Relaxed structures from a DFT study of an O vacancy near the interface of amorphous HfO2 on amorphous In3GaZn2O8

They can include metastable forms and reference structures, such as a clean host or a free molecule. Learned potentials proposed many of the starting structures, and made any amorphous part.

A reaction's end (Ga10HHf40In30O159Zn20, charge +1), relaxed in r2SCAN:
260
Lattice="11 0 0 0 11 0 0 0 26.6804" pbc="T T T"
O 4.351 5.668 0.318
In 1.734 9.22 0.267
O 5.06 10.98 0.486
O 3.487 8.221 0.707
Ga 0.827 4.085 0.752
O 10.506 5.387 0.918
In 9.63 1.815 0.996
Zn 5.121 1.854 1.063
O 0.4 7.755 1.115
O 7.032 5.217 1.383
Zn 6.884 7.304 1.407
O 8.83 7.324 1.544
O 7.411 9.681 1.466
In 9.601 9.37 1.805
O 0.577 2.583 1.869
O 0.695 10.191 1.888
In 1.885 0.934 1.972
O 1.935 5.029 1.994
In 4.872 9.48 1.95
In 3.659 6.468 2.092
Zn 7.223 0.393 2.368
O 3.584 2.146 2.377
In 8.89 5.253 2.355
Ga 0.738 6.445 2.42
O 9.23 0.382 2.493
O 6.433 2.254 2.521
Zn 5.942 4.102 2.481
O 5.394 7.571 2.733
O 9.156 3.185 2.775
O 3.127 10.392 2.904
Zn 3.042 3.765 3.303
O 2.128 7.34 3.271
O 4.603 5.001 3.463
O 5.768 10.673 3.55
O 10.498 5.932 3.671
In 1.535 9.242 3.705
Zn 4.236 0.841 3.817
O 10.255 9.071 3.884
Zn 7.76 2.444 3.993
In 10.998 3.366 3.999
O 0.686 1.265 4.246
O 7.871 5.608 4.227
In 9.941 0.108 4.535
In 5.758 6.576 4.668
In 9.232 7.367 4.699
O 1.861 3.931 4.785
O 7.995 0.682 4.943
O 7.275 8.092 4.856
In 6.631 9.932 5.346
O 3.489 1.336 5.466
O 9.78 3.654 5.638
O 7.042 3.096 5.689
O 3.828 6.911 5.664
O 1.841 9.29 5.754
Ga 8.073 4.654 5.865
In 1.535 1.173 6.229
In 2.603 5.262 6.222
O 4.734 9.708 6.333
O 6.312 5.518 6.37
O 10.664 0.045 6.521
Ga 3.348 8.465 6.527
O 9.887 7.958 6.566
Ga 4.246 0.416 6.894
Zn 5.489 3.592 6.887
In 7.617 1.429 6.978
Zn 0.325 9.175 6.992
O 7.46 10.354 7.215
O 5.552 1.573 7.412
O 8.823 5.33 7.439
O 3.815 4.24 7.509
O 1.001 5.544 7.459
In 10.57 3.987 7.671
O 2.72 0.307 7.888
O 0.85 2.27 7.918
Ga 9.14 7.066 7.953
O 9.075 2.333 8.085
Zn 6.353 6.072 8.183
O 2.832 8.098 8.262
In 10.312 0.586 8.569
O 6.328 4.089 8.802
O 7.529 7.563 8.755
O 0.494 9.771 8.865
Zn 1.463 6.727 8.971
In 7.021 9.681 9.109
O 10.416 7.03 9.289
Zn 5.404 1.312 9.427
Zn 2.125 1.951 9.358
In 2.634 9.807 9.52
In 4.305 4.469 9.568
O 4.96 10.379 9.598
O 7.277 1.203 9.697
O 9.051 10.036 9.735
In 8.01 3.365 9.758
O 10.04 4.252 9.798
O 5.266 6.437 9.829
O 3.98 2.45 9.888
O 2.639 5.656 10.237
Ga 10.512 8.806 10.264
O 10.429 1.211 10.523
O 2.309 0.464 10.739
O 1.342 8.03 10.712
Ga 9.8 5.917 10.784
In 7.004 7.071 11.013
In 3.748 7.211 11.1
O 1.65 2.972 11.196
O 8.002 5.267 11.168
O 6.643 9.102 11.181
In 8.524 0.572 11.251
O 9.166 7.67 11.336
In 10.601 3.044 11.591
O 3.539 9.167 11.617
Ga 5.144 10.137 11.573
O 8.489 2.699 11.769
Zn 0.761 0.399 11.853
In 3.557 1.929 11.936
O 4.054 4.087 12.089
In 2.027 4.801 12.115
O 10.807 9.704 12.082
O 5.432 0.899 12.233
O 10.866 5.25 12.185
O 5.382 6.778 12.543
In 1.351 8.367 12.794
Zn 8.057 4.226 12.903
O 8.072 10.714 13.05
In 9.131 8.808 13.105
O 10.816 1.526 13.161
O 2.574 6.602 13.211
Ga 4.986 5.113 13.261
O 2.607 1.011 13.582
O 5.209 9.868 13.691
O 6.403 4.108 13.796
O 10.713 7.524 13.885
O 1.227 3.946 13.971
Zn 5.867 8.057 13.988
O 7.72 7.706 14.065
Hf 6.364 0.432 14.22
Zn 3.381 10.383 14.345
O 9.199 4.62 14.418
Hf 10.98 5.611 14.384
Zn 9.77 0.738 14.675
Hf 1.179 2.049 14.697
O 2.238 8.786 14.698
O 4.322 5.306 15.003
O 5.202 1.945 15.093
Hf 3.144 6.995 15.348
O 8.08 0.44 15.41
O 0.477 10.965 15.387
Zn 8.289 6.726 15.562
O 10.421 2.441 15.681
O 4.899 7.989 15.681
Hf 5.824 3.907 15.766
O 1.49 5.932 15.852
O 2.456 2.402 16.242
O 5.856 10.782 16.193
O 10.001 5.972 16.271
O 3.113 10.742 16.303
O 7.489 2.813 16.388
Hf 9.249 3.889 16.43
O 6.961 5.458 16.385
Hf 1.359 9.758 16.659
Hf 4.344 1.227 16.848
O 7.644 7.962 17.045
Hf 5.818 8.953 17.205
Hf 7.792 0.927 17.33
O 2.525 7.84 17.315
O 4.678 3.418 17.354
O 10.81 8.307 17.374
O 0.125 4.118 17.612
Hf 0.643 6.435 17.663
O 9.495 10.697 17.671
Hf 2.002 3.323 17.929
O 8.618 4.651 18.233
O 5.946 1.287 18.327
O 9.224 2.072 18.31
Hf 7.068 6.031 18.35
Hf 9.046 8.821 18.328
O 5.308 7.397 18.427
O 4.495 9.911 18.547
O 7.236 10.04 18.531
O 1.289 10.679 18.482
O 3.359 1.897 18.683
O 2.186 5.194 18.726
O 0.875 2.14 19.15
Hf 10.476 0.566 19.257
Hf 3.578 8.151 19.316
Hf 5.241 3.008 19.437
Hf 10.037 3.683 19.445
O 5.983 4.831 19.375
O 10.67 5.88 19.513
O 8.343 7.2 19.484
O 1.462 7.724 19.732
O 10.008 9.488 20.011
Hf 2.516 0.647 20.067
Hf 5.928 10.719 20.053
O 6.819 2.435 20.527
Hf 1.524 5.794 20.636
O 4.524 1.039 20.734
O 3.619 6.616 20.656
O 2.737 9.684 20.723
O 9.819 1.955 20.784
O 8.717 4.505 20.762
O 0.658 0.181 21.015
O 0.502 4.008 21.037
O 5.138 9.072 20.951
O 4.276 3.696 21.132
Hf 9.297 6.364 21.124
Hf 0.708 9.075 21.189
O 7.369 10.698 21.404
O 2.319 1.926 21.687
O 0.1 6.996 21.895
Hf 7.48 3.48 22.006
Hf 0.371 2.164 22.059
O 8.014 7.619 22.084
Hf 4.396 5.496 22.181
O 6.416 5.191 22.389
O 2.27 5.647 22.53
Hf 4.14 2.15 22.64
Hf 3.928 9.127 22.575
Hf 8.206 9.526 22.669
O 1.973 8.576 22.822
O 10.214 9.422 22.813
O 4.155 0.033 23.122
O 8.878 5.394 23.08
O 6.152 2.355 23.267
O 4.83 7.348 23.288
O 8.765 2.708 23.484
O 4.032 4.066 23.611
O 0.584 0.702 23.732
O 0.402 3.287 23.801
Hf 7.268 6.569 23.789
Hf 1.38 6.885 23.816
O 7.323 8.606 24.299
O 8.58 10.934 24.277
O 3.192 1.858 24.567
Hf 9.761 4.277 24.553
Hf 7.43 1.665 24.721
Hf 10.491 10.262 24.7
O 6.115 0.13 24.897
O 10.964 5.933 24.907
O 3.76 9.173 24.861
O 5.798 5.753 25.008
O 2.819 6.28 25.046
O 0.579 8.523 25.244
Hf 4.089 0.103 25.252
Hf 1.138 1.905 25.273
O 8.447 6.094 25.502
H 7.959 3.545 25.57
Hf 3.875 4.253 25.578
Hf 4.495 7.34 25.577
Hf 7.26 9.857 26.089
O 10.814 0.593 26.21
O 5.378 3.057 26.241
O 10.476 3.155 26.185
Zn 6.836 4.621 26.25
O 9.278 9.144 26.224
O 2.125 3.528 26.253
Hf 10.031 7.114 26.365
O 2.357 0.295 26.485
O 7.894 1.075 26.641
O 6.059 8.247 26.559

A reaction's end (Ga10HHf40In30O159Zn20, charge +1), relaxed in r2SCAN:
260
Lattice="11 0 0 0 11 0 0 0 26.6804" pbc="T T T"
H 10.025 4.127 0.099
In 1.759 9.2 0.287
O 4.305 5.762 0.361
O 5.084 10.899 0.452
O 3.516 8.241 0.744
Ga 1.025 4.152 0.886
O 10.501 5.269 0.852
In 9.572 1.788 1.007
O 7.16 5.155 1.137
O 0.476 7.652 1.103
Zn 5.024 1.684 1.15
Zn 6.898 7.144 1.22
O 8.86 7.307 1.512
O 7.392 9.717 1.474
O 0.558 2.59 1.781
In 9.549 9.36 1.816
Zn 5.777 4.073 1.891
O 0.657 10.158 1.854
In 1.832 0.916 1.978
In 4.962 9.427 1.951
O 1.978 5.071 2.137
In 3.683 6.502 2.172
In 8.865 5.231 2.349
Zn 7.213 0.403 2.425
O 3.521 2.093 2.444
O 9.232 0.37 2.503
O 6.428 2.237 2.463
Ga 0.782 6.501 2.521
O 5.491 7.511 2.693
O 9.163 3.174 2.809
O 3.119 10.356 2.858
O 4.716 4.928 3.322
O 2.161 7.386 3.353
Zn 3.19 3.711 3.458
O 5.745 10.633 3.574
O 10.498 5.913 3.658
In 1.52 9.288 3.722
Zn 4.184 0.749 3.843
O 10.251 9.072 3.888
Zn 7.639 2.506 3.955
In 0.003 3.38 4.009
O 0.686 1.261 4.212
O 7.915 5.607 4.239
In 9.915 0.129 4.538
In 5.821 6.494 4.612
In 9.236 7.366 4.71
O 1.882 3.905 4.824
O 7.96 0.684 4.916
O 7.28 8.07 4.88
In 6.632 9.906 5.364
O 3.484 1.331 5.48
O 3.862 6.88 5.64
O 7.062 3.098 5.705
O 9.817 3.672 5.664
O 1.86 9.296 5.762
Ga 8.103 4.644 5.88
In 1.531 1.188 6.228
In 2.613 5.267 6.256
O 4.736 9.705 6.346
O 6.329 5.502 6.366
O 10.671 0.056 6.508
Ga 3.369 8.438 6.507
O 9.909 7.953 6.57
Ga 4.244 0.41 6.912
Zn 5.507 3.591 6.902
In 7.625 1.421 6.959
Zn 0.341 9.178 6.991
O 7.486 10.349 7.216
O 5.561 1.564 7.412
O 3.827 4.231 7.523
O 8.828 5.332 7.457
O 1.005 5.551 7.473
In 10.58 3.99 7.692
O 2.715 0.314 7.897
O 0.851 2.271 7.923
Ga 9.145 7.071 7.957
O 9.074 2.326 8.083
Zn 6.358 6.074 8.175
O 2.837 8.091 8.244
In 10.312 0.585 8.569
O 6.335 4.087 8.808
O 7.531 7.568 8.752
O 0.496 9.773 8.859
Zn 1.468 6.734 8.98
In 7.027 9.689 9.111
O 10.418 7.03 9.295
Zn 5.413 1.312 9.43
Zn 2.132 1.942 9.358
In 2.639 9.801 9.513
In 4.316 4.466 9.583
O 4.963 10.378 9.593
O 7.282 1.19 9.705
O 9.058 10.035 9.738
In 8.014 3.356 9.759
O 10.042 4.247 9.805
O 5.271 6.438 9.825
O 3.986 2.444 9.89
O 2.644 5.656 10.239
Ga 10.514 8.807 10.262
O 10.434 1.212 10.522
O 2.314 0.457 10.739
O 1.349 8.036 10.703
Ga 9.798 5.916 10.788
In 7.008 7.073 11.01
In 3.756 7.209 11.1
O 1.654 2.969 11.196
O 8.003 5.266 11.168
O 6.647 9.105 11.181
In 8.534 0.569 11.259
O 9.165 7.669 11.337
In 10.605 3.042 11.596
O 3.543 9.165 11.611
Ga 5.146 10.136 11.571
O 8.491 2.697 11.771
Zn 0.766 0.395 11.851
In 3.557 1.926 11.936
O 4.06 4.088 12.082
In 2.03 4.799 12.115
O 10.809 9.701 12.078
O 5.433 0.899 12.232
O 10.869 5.25 12.184
O 5.386 6.779 12.54
In 1.352 8.364 12.789
Zn 8.055 4.224 12.903
In 9.133 8.805 13.106
O 8.08 10.713 13.059
O 10.812 1.519 13.157
O 2.574 6.602 13.206
Ga 4.988 5.115 13.256
O 2.603 1.006 13.577
O 5.208 9.867 13.685
O 6.4 4.108 13.795
O 10.716 7.522 13.881
O 1.226 3.941 13.967
Zn 5.868 8.058 13.989
O 7.719 7.702 14.06
Hf 6.358 0.436 14.219
Zn 3.38 10.378 14.339
O 9.2 4.616 14.415
Hf 10.979 5.609 14.383
Zn 9.762 0.733 14.672
Hf 1.173 2.044 14.693
O 2.235 8.784 14.691
O 4.314 5.307 14.994
O 5.194 1.948 15.09
Hf 3.138 6.997 15.345
O 8.069 0.458 15.411
O 0.467 10.959 15.383
Zn 8.285 6.73 15.564
O 10.419 2.439 15.676
O 4.891 7.99 15.677
Hf 5.813 3.912 15.763
O 1.489 5.926 15.853
O 2.448 2.395 16.237
O 5.844 10.784 16.184
O 9.998 5.977 16.265
O 3.105 10.739 16.295
O 7.478 2.827 16.388
Hf 9.249 3.888 16.427
O 6.939 5.473 16.376
Hf 1.354 9.759 16.66
Hf 4.329 1.229 16.841
O 7.635 7.975 17.037
Hf 5.806 8.96 17.2
Hf 7.781 0.943 17.328
O 4.652 3.428 17.344
O 2.51 7.843 17.309
O 10.798 8.314 17.373
O 0.122 4.128 17.606
Hf 0.639 6.444 17.661
O 9.482 10.71 17.668
Hf 1.999 3.334 17.919
O 8.611 4.666 18.219
O 5.929 1.295 18.316
O 9.225 2.092 18.286
Hf 7.054 6.038 18.338
Hf 9.035 8.835 18.322
O 5.294 7.404 18.425
O 4.482 9.919 18.536
O 7.223 10.052 18.527
O 1.281 10.693 18.478
O 3.349 1.903 18.68
O 2.177 5.196 18.741
O 0.877 2.159 19.148
Hf 10.474 0.581 19.244
Hf 3.575 8.162 19.327
Hf 5.22 3.016 19.424
Hf 10.027 3.697 19.441
O 5.967 4.834 19.356
O 10.664 5.887 19.508
O 8.322 7.217 19.47
O 1.457 7.734 19.732
O 9.997 9.495 20.013
Hf 5.914 10.729 20.044
Hf 2.502 0.669 20.075
O 6.812 2.452 20.491
Hf 1.505 5.806 20.642
O 4.512 1.054 20.732
O 8.699 4.529 20.737
O 3.598 6.631 20.683
O 2.723 9.704 20.722
O 9.817 1.956 20.751
O 5.117 9.073 20.925
O 0.643 0.198 21.013
O 4.281 3.705 21.143
O 0.467 4.015 21.068
Hf 9.271 6.398 21.106
Hf 0.702 9.088 21.192
O 7.347 10.715 21.399
O 2.302 1.947 21.703
O 0.084 7.009 21.885
Hf 7.428 3.527 21.969
Hf 0.339 2.166 22.065
O 8 7.664 22.074
Hf 4.369 5.498 22.206
O 6.378 5.24 22.36
O 2.24 5.627 22.543
Hf 4.141 2.154 22.637
Hf 3.928 9.123 22.567
Hf 8.221 9.561 22.659
O 1.978 8.565 22.812
O 10.241 9.435 22.828
O 8.807 5.451 23.012
O 4.149 0.027 23.112
O 6.154 2.351 23.228
O 8.793 2.712 23.349
O 4.864 7.365 23.285
O 4.044 4.054 23.641
O 0.674 0.67 23.727
Hf 7.181 6.642 23.785
Hf 1.373 6.888 23.819
O 0.348 3.228 23.864
O 7.275 8.697 24.265
O 8.632 10.96 24.252
Hf 9.667 4.346 24.406
Hf 7.489 1.714 24.648
O 3.224 1.849 24.587
Hf 10.518 10.291 24.702
O 6.118 0.213 24.884
O 10.953 5.925 24.882
O 3.745 9.167 24.856
O 5.755 5.753 25.043
O 2.822 6.309 25.044
Hf 4.107 0.083 25.24
Hf 1.228 1.902 25.237
O 0.582 8.53 25.264
O 8.457 6.285 25.41
Hf 3.902 4.348 25.613
Hf 4.498 7.369 25.617
Zn 7.115 4.357 25.93
Hf 7.265 9.936 26.085
O 10.816 0.727 26.168
O 10.079 3.274 26.213
O 2.065 3.617 26.191
O 9.299 9.191 26.238
Hf 10.053 7.143 26.342
O 2.367 0.289 26.488
O 6.085 8.272 26.538
O 7.903 1.04 26.585
O 5.168 3.2 26.649

A reaction's end (Ga10HHf40In30O159Zn20, charge +1), relaxed in HSE06:
260
Lattice="11 0 0 0 11 0 0 0 26.6804" pbc="T T T"
O 4.347 5.72 0.315
In 1.728 9.216 0.267
O 5.037 0.007 0.508
O 3.491 8.256 0.702
Ga 0.82 4.081 0.761
O 10.506 5.391 0.924
In 9.645 1.814 0.997
Zn 5.116 1.873 1.092
O 0.408 7.756 1.103
O 7.057 5.24 1.392
Zn 6.885 7.326 1.414
O 8.837 7.347 1.532
O 7.426 9.7 1.459
In 9.602 9.389 1.804
In 1.91 0.927 1.913
O 0.596 2.563 1.866
O 0.695 10.195 1.882
O 1.936 5.05 1.975
In 4.855 9.505 1.956
In 3.663 6.5 2.088
Zn 7.218 0.396 2.387
O 3.574 2.145 2.401
In 8.906 5.268 2.367
Ga 0.741 6.455 2.415
O 9.232 0.397 2.495
O 6.455 2.277 2.526
Zn 5.961 4.126 2.481
O 5.386 7.603 2.735
O 9.192 3.205 2.785
O 3.108 10.4 2.9
O 2.13 7.369 3.241
Zn 3.038 3.796 3.278
O 4.609 5.031 3.44
O 5.749 10.682 3.559
O 10.484 5.999 3.659
In 1.522 9.252 3.696
Zn 4.195 0.835 3.842
O 10.241 9.094 3.88
Zn 7.782 2.454 3.996
In 0.008 3.338 4.025
O 7.88 5.623 4.232
O 0.648 1.276 4.306
In 9.928 0.109 4.546
In 5.744 6.587 4.672
In 9.216 7.393 4.692
O 1.853 3.992 4.75
O 7.989 0.675 4.941
O 7.258 8.102 4.853
In 6.609 9.932 5.348
O 3.45 1.305 5.499
O 9.792 3.681 5.641
O 7.061 3.1 5.694
O 3.808 6.908 5.666
O 1.822 9.292 5.738
Ga 8.079 4.663 5.863
In 2.591 5.257 6.229
In 1.513 1.105 6.264
O 4.716 9.705 6.326
O 6.314 5.527 6.355
O 10.635 0.016 6.537
Ga 3.327 8.467 6.518
O 9.88 7.924 6.562
Ga 4.238 0.403 6.918
Zn 5.502 3.597 6.892
In 7.606 1.426 6.97
Zn 0.307 9.157 6.995
O 7.424 10.362 7.213
O 5.547 1.572 7.4
O 3.829 4.268 7.501
O 8.813 5.309 7.451
O 1.007 5.503 7.482
In 10.565 3.963 7.673
O 2.717 0.273 7.912
O 0.84 2.241 7.92
Ga 9.142 7.038 7.955
O 9.072 2.306 8.07
Zn 6.355 6.057 8.18
O 2.794 8.107 8.245
In 10.291 0.572 8.579
O 7.53 7.551 8.745
O 6.329 4.086 8.81
O 0.466 9.761 8.873
Zn 1.464 6.711 8.983
In 7.024 9.656 9.1
O 10.408 7.015 9.295
Zn 5.412 1.321 9.422
Zn 2.119 1.93 9.368
In 2.603 9.779 9.537
In 4.298 4.467 9.554
O 5.009 10.388 9.577
O 7.283 1.258 9.72
O 9.028 10.041 9.741
In 8.014 3.361 9.753
O 10.027 4.234 9.793
O 5.26 6.419 9.835
O 3.977 2.457 9.89
O 2.651 5.654 10.255
Ga 10.496 8.798 10.27
O 10.417 1.196 10.527
O 2.308 0.444 10.746
O 1.321 8.035 10.72
Ga 9.794 5.902 10.785
In 6.996 7.05 10.994
In 3.767 7.18 11.138
O 1.642 2.962 11.193
O 8.003 5.267 11.167
O 6.635 9.066 11.166
In 8.51 0.585 11.25
O 9.159 7.661 11.329
O 3.564 9.144 11.549
Ga 5.154 10.128 11.541
In 10.603 3.028 11.582
O 8.508 2.706 11.77
Zn 0.75 0.386 11.854
In 3.556 1.918 11.928
O 4.037 4.067 12.114
In 2.026 4.782 12.114
O 10.797 9.688 12.093
O 5.418 0.881 12.222
O 10.868 5.23 12.174
O 5.397 6.748 12.549
In 1.317 8.325 12.795
Zn 8.047 4.214 12.907
O 8.054 10.705 13.026
In 9.114 8.801 13.084
O 10.828 1.527 13.167
O 2.589 6.597 13.186
Ga 4.972 5.094 13.274
O 2.619 1.019 13.576
O 5.201 9.864 13.683
O 6.393 4.097 13.801
O 10.693 7.496 13.867
O 1.234 3.945 13.965
Zn 5.868 8.055 13.977
O 7.726 7.749 14.1
Hf 6.365 0.419 14.209
Zn 3.374 10.378 14.339
O 9.192 4.614 14.424
Hf 10.972 5.589 14.376
Zn 9.788 0.753 14.701
Hf 1.194 2.045 14.692
O 2.229 8.777 14.671
O 4.326 5.307 15.015
O 5.217 1.934 15.099
Hf 3.139 6.999 15.348
O 8.081 0.451 15.394
O 0.496 10.974 15.402
Zn 8.291 6.728 15.569
O 10.441 2.458 15.679
O 4.895 7.986 15.677
Hf 5.832 3.901 15.771
O 1.486 5.93 15.833
O 2.464 2.397 16.246
O 5.873 10.78 16.198
O 10.009 5.963 16.266
O 3.124 10.734 16.301
O 7.495 2.81 16.398
Hf 9.253 3.886 16.438
O 6.972 5.448 16.392
Hf 1.374 9.756 16.669
Hf 4.352 1.228 16.849
O 7.645 7.949 17.066
Hf 5.817 8.945 17.2
Hf 7.788 0.921 17.32
O 2.507 7.838 17.29
O 4.694 3.396 17.352
O 10.806 8.304 17.383
O 0.128 4.119 17.618
Hf 0.645 6.431 17.646
O 9.482 10.697 17.679
Hf 2 3.32 17.926
O 8.631 4.657 18.236
O 5.951 1.277 18.338
O 9.234 2.072 18.3
Hf 9.046 8.82 18.338
Hf 7.077 6.03 18.353
O 5.314 7.397 18.429
O 4.5 9.902 18.539
O 7.23 10.032 18.53
O 1.288 10.685 18.483
O 3.364 1.906 18.686
O 2.182 5.192 18.715
O 0.884 2.141 19.152
Hf 10.479 0.572 19.252
Hf 5.249 3.002 19.445
Hf 10.042 3.684 19.445
O 5.989 4.819 19.357
Hf 3.61 8.152 19.358
O 10.684 5.891 19.515
O 8.35 7.199 19.494
O 1.496 7.733 19.749
O 10.017 9.498 20.011
Hf 5.911 10.704 20.038
Hf 2.512 0.663 20.069
O 6.82 2.441 20.543
Hf 1.533 5.8 20.629
O 4.522 1.034 20.731
O 3.628 6.585 20.655
O 2.731 9.706 20.735
O 9.83 1.959 20.774
O 8.722 4.506 20.762
O 5.097 9.044 20.923
O 0.659 0.194 21.01
O 0.505 4.013 21.031
Hf 9.31 6.36 21.122
O 4.302 3.694 21.152
Hf 0.715 9.085 21.187
O 7.331 10.655 21.408
O 2.326 1.932 21.694
O 0.112 7.002 21.892
Hf 7.478 3.496 22.012
Hf 0.377 2.173 22.053
O 8.034 7.613 22.093
Hf 4.393 5.496 22.205
O 6.417 5.207 22.399
O 2.27 5.651 22.529
Hf 4.151 2.152 22.647
Hf 3.923 9.141 22.584
Hf 8.217 9.519 22.667
O 1.977 8.582 22.823
O 10.225 9.427 22.812
O 4.182 0.041 23.13
O 8.881 5.39 23.075
O 6.164 2.363 23.284
O 4.823 7.365 23.284
O 8.771 2.721 23.48
O 4.033 4.062 23.627
O 0.583 0.712 23.724
O 0.396 3.289 23.803
Hf 7.282 6.569 23.79
Hf 1.38 6.892 23.81
O 7.347 8.604 24.298
O 8.592 10.93 24.265
O 3.189 1.847 24.57
Hf 9.758 4.292 24.562
Hf 7.461 1.657 24.709
Hf 10.507 10.268 24.695
O 6.128 0.137 24.922
O 10.969 5.943 24.907
O 3.766 9.188 24.851
O 5.801 5.781 25.009
O 2.83 6.295 25.036
O 0.591 8.534 25.242
Hf 4.099 0.111 25.261
Hf 1.137 1.922 25.257
O 8.466 6.073 25.492
H 7.948 3.541 25.562
Hf 3.855 4.296 25.589
Hf 4.503 7.366 25.576
Hf 7.285 9.861 26.087
O 10.822 0.608 26.195
O 10.473 3.163 26.191
O 9.298 9.153 26.221
O 5.335 3.122 26.306
O 2.117 3.537 26.252
Zn 6.813 4.633 26.264
Hf 10.033 7.118 26.374
O 2.355 0.282 26.483
O 7.924 1.088 26.625
O 6.069 8.269 26.553
